Relaxed crystal structures

CsPS2F2 (Amm2), relaxed in r2SCAN+rVV10:
{"group": "Amm2", "cell": {"a": 4.927, "b": 7.019, "c": 8.896}, "sites": [["Cs", "2a", 0, 0, 0], ["P", "2b", 0.5, 0, 0.6287], ["S", "4e", 0.5, 0.2411, 0.7366], ["F", "4c", 0.2623, 0, 0.5101]]}

ZnPO3I (P21), relaxed in r2SCAN+rVV10:
{"group": "P2_1", "cell": {"a": 4.9, "b": 4.185, "c": 12.062, "beta": 102.52}, "sites": [["Zn", "2a", 0.6645, 0, 0.2518], ["P", "2a", 0.0818, 0.0025, 0.0835], ["O", "2a", 0.3602, 0.8553, 0.1291], ["O", "2a", 0.9301, 0.1527, 0.1646], ["O", "2a", 0.1268, 0.2525, 0.9896], ["I", "2a", 0.6828, 0.4999, 0.3829]]}

Al2PBr3 (P21/m), relaxed in r2SCAN+rVV10:
{"group": "P2_1/m", "cell": {"a": 9.8, "b": 3.845, "c": 9.488, "beta": 99.67}, "sites": [["Al", "2e", 0.9295, 0.25, 0.0997], ["Al", "2e", 0.3338, 0.25, 0.2194], ["P", "2e", 0.1555, 0.25, 0.0292], ["Br", "2e", 0.9337, 0.25, 0.3387], ["Br", "2e", 0.5571, 0.25, 0.1948], ["Br", "2e", 0.7017, 0.25, 0.6284]]}

ZrPO3N (Ima2), relaxed in r2SCAN+rVV10:
{"group": "Ima2", "cell": {"a": 6.665, "b": 5.853, "c": 6.643}, "sites": [["Zr", "4b", 0.25, 0.3672, 0.75], ["P", "4b", 0.25, 0.6234, 0.2343], ["N", "4b", 0.25, 0.4413, 0.062], ["O", "4b", 0.25, 0.4698, 0.4263], ["O", "8c", 0.4263, 0.7998, 0.2433]]}
